Relaxed structures: Y2RhAl4Ge2

Films of Y2RhAl4Ge2 were cut with (001) or (101) faces. Each has the bulk's composition, and bare surfaces. Indices refer to the conventional cell of the ordered crystal (I4/mmm). The in-plane lattice was held at the bulk's, and all atoms relaxed.

Y2RhAl4Ge2 (I4/mmm), relaxed in r2SCAN+rVV10:
{"group": "I4/mmm", "cell": {"a": 4.176, "c": 19.544}, "sites": [["Al", "8g", 0, 0.5, 0.0684], ["Ge", "4e", 0, 0, 0.3362], ["Rh", "2a", 0, 0, 0], ["Y", "4e", 0, 0, 0.185]]}

The (001) surface of Y2RhAl4Ge2 (I4/mmm), 9.8 Å film, relaxed in r2SCAN:
9
Lattice="4.1869 0 0 0 4.1869 0 0 0 20.2348" pbc="T T F"
Y 2.093 2.093 6.634
Ge 0 0 6.881
Al 2.093 0 8.781
Al 0 2.093 8.781
Rh 2.093 2.093 10.117
Al 2.093 0 11.454
Al 0 2.093 11.454
Ge 0 0 13.354
Y 2.093 2.093 13.6

The (001) surface of Y2RhAl4Ge2 (I4/mmm), 9.8 Å film, relaxed in PBEsol:
9
Lattice="4.1565 0 0 0 4.1565 0 0 0 20.2348" pbc="T T F"
Y 2.078 2.078 6.635
Ge 0 0 6.855
Al 2.078 0 8.771
Al 0 2.078 8.771
Rh 2.078 2.078 10.117
Al 2.078 0 11.464
Al 0 2.078 11.464
Ge 0 0 13.38
Y 2.078 2.078 13.6

The (001) surface of Y2RhAl4Ge2 (I4/mmm), 9.8 Å film, relaxed in r2SCAN+rVV10:
9
Lattice="4.1761 0 0 0 4.1761 0 0 0 20.2348" pbc="T T F"
Y 2.088 2.088 6.631
Ge 0 0 6.887
Al 2.088 0 8.781
Al 0 2.088 8.781
Rh 2.088 2.088 10.117
Al 2.088 0 11.454
Al 0 2.088 11.454
Ge 0 0 13.347
Y 2.088 2.088 13.604

The (101) surface of Y2RhAl4Ge2 (I4/mmm), 8.1 Å film, relaxed in r2SCAN:
18
Lattice="10.2331 -0.0061 0 -0.8541 4.0989 0 0 0 20.5695" pbc="T T F"
Al 8.383 3.885 6.599
Ge 7.256 1.512 6.845
Y 4.297 0.895 7.538
Al 1.655 2.483 7.743
Rh 0.821 0.171 8.231
Al 9.332 1.945 8.478
Y 6.722 3.539 9.106
Ge 3.882 2.947 9.589
Al 2.536 0.528 10
Al 0.019 0.004 10.569
Ge 8.052 1.678 10.98
Y 5.212 1.086 11.464
Al 2.602 2.681 12.092
Rh 1.734 0.361 12.338
Al 0.046 2.148 12.826
Y 7.636 3.73 13.032
Ge 4.678 3.113 13.725
Al 3.551 0.74 13.97

The (101) surface of Y2RhAl4Ge2 (I4/mmm), 8.1 Å film, relaxed in PBEsol:
18
Lattice="10.1879 0 0 -0.8479 4.0691 0 0 0 20.5695" pbc="T T F"
Al 8.347 3.862 6.609
Ge 7.208 1.502 6.867
Y 4.32 0.9 7.584
Al 1.675 2.472 7.778
Rh 0.827 0.172 8.233
Al 9.282 1.934 8.496
Y 6.686 3.516 9.117
Ge 3.877 2.931 9.596
Al 2.535 0.528 10.004
Al 0.009 0.002 10.565
Ge 8.006 1.668 10.973
Y 5.198 1.083 11.453
Al 2.602 2.665 12.074
Rh 1.717 0.358 12.336
Al 0.02 2.127 12.792
Y 7.563 3.699 12.986
Ge 4.676 3.097 13.702
Al 3.537 0.737 13.96

The (101) surface of Y2RhAl4Ge2 (I4/mmm), 8.1 Å film, relaxed in r2SCAN+rVV10:
18
Lattice="10.2082 -0.0057 0 -0.8519 4.0882 0 0 0 20.5695" pbc="T T F"
Al 8.362 3.875 6.601
Ge 7.235 1.508 6.854
Y 4.291 0.894 7.535
Al 1.652 2.477 7.74
Rh 0.818 0.17 8.235
Al 9.307 1.939 8.488
Y 6.703 3.53 9.108
Ge 3.87 2.939 9.589
Al 2.532 0.528 9.998
Al 0.017 0.004 10.572
Ge 8.035 1.674 10.98
Y 5.202 1.084 11.461
Al 2.598 2.674 12.082
Rh 1.731 0.361 12.335
Al 0.045 2.142 12.83
Y 7.614 3.719 13.034
Ge 4.67 3.106 13.716
Al 3.543 0.738 13.969
